Relaxed structures: Pm-3m HoHg(100) on Fm-3m Cu(100)

1 cell of HoHg(100) on 2 of Cu(100), with [001] along [001]; the film is strained by −2.5% and −2.5% in the plane and +3.3% along its normal. The learned potential PET-MAD placed the film on the substrate, for up to three pairs of terminations. DFT then relaxed up to 6 Å on each side of the interface, with the rest of the substrate held and the rest of the film rigid, and the same atoms of each slab alone.

The interface (14 Cu, 4 Hg and 4 Ho atoms), relaxed in r2SCAN+rVV10:
22
Lattice="2.5239 2.5239 0 -2.5239 2.5239 0 0 0 40.32" pbc="T T F"
Cu 0 2.523 7.084
Cu 0 5.047 7.084
Cu -1.263 3.784 8.802
Cu 1.261 3.784 8.802
Cu 0.001 0.001 10.58
Cu 0.001 2.525 10.58
Cu -1.262 1.262 12.334
Cu 1.262 1.262 12.334
Cu 0 0.001 14.101
Cu 0 2.525 14.101
Cu -1.262 1.264 15.875
Cu 1.262 1.263 15.872
Cu -0.001 0.002 17.656
Cu 0.002 2.526 17.656
Ho -1.259 1.276 19.922
Hg 1.265 1.278 21.85
Ho -1.259 1.279 23.723
Hg 1.266 1.28 25.541
Ho -1.258 1.28 27.431
Hg 1.268 1.286 29.38
Ho -1.258 1.275 31.299
Hg 1.265 1.275 33.056

The strained slab of Pm-3m HoHg(100) alone (4 Hg and 4 Ho atoms), relaxed in r2SCAN+rVV10:
8
Lattice="2.5239 2.5239 0 -2.5239 2.5239 0 0 0 26.88" pbc="T T F"
Ho -1.258 1.287 7.098
Hg 1.266 1.288 8.782
Ho -1.258 1.288 10.724
Hg 1.266 1.289 12.55
Ho -1.258 1.289 14.441
Hg 1.268 1.295 16.389
Ho -1.258 1.284 18.308
Hg 1.265 1.284 20.066

The interface (14 Cu, 4 Hg and 4 Ho atoms), relaxed in r2SCAN+rVV10:
22
Lattice="2.5239 2.5239 0 -2.5239 2.5239 0 0 0 40.32" pbc="T T F"
Cu 0 2.523 7.271
Cu 0 5.047 7.271
Cu -1.263 3.784 8.989
Cu 1.261 3.784 8.989
Cu 0.001 0.001 10.767
Cu 0.001 2.525 10.767
Cu -1.262 1.262 12.521
Cu 1.262 1.262 12.521
Cu 0 0 14.285
Cu 0 2.524 14.285
Cu -1.262 1.263 16.058
Cu 1.262 1.263 16.057
Cu 0 0.001 17.821
Cu 0 2.525 17.821
Hg -1.263 1.263 19.807
Ho 1.261 1.263 21.505
Hg -1.264 1.265 23.45
Ho 1.26 1.264 25.274
Hg -1.264 1.264 27.164
Ho -1.262 3.784 29.076
Hg 1.259 3.788 31.09
Ho -1.262 3.78 32.911

The strained slab of Pm-3m HoHg(100) alone (4 Hg and 4 Ho atoms), relaxed in r2SCAN+rVV10:
8
Lattice="2.5239 2.5239 0 -2.5239 2.5239 0 0 0 26.88" pbc="T T F"
Hg -1.262 1.263 6.836
Ho 1.262 1.264 8.621
Hg -1.264 1.268 10.526
Ho 1.258 1.266 12.442
Hg -1.266 1.266 14.333
Ho 1.26 1.262 16.245
Hg 1.257 3.789 18.259
Ho -1.264 3.782 20.079
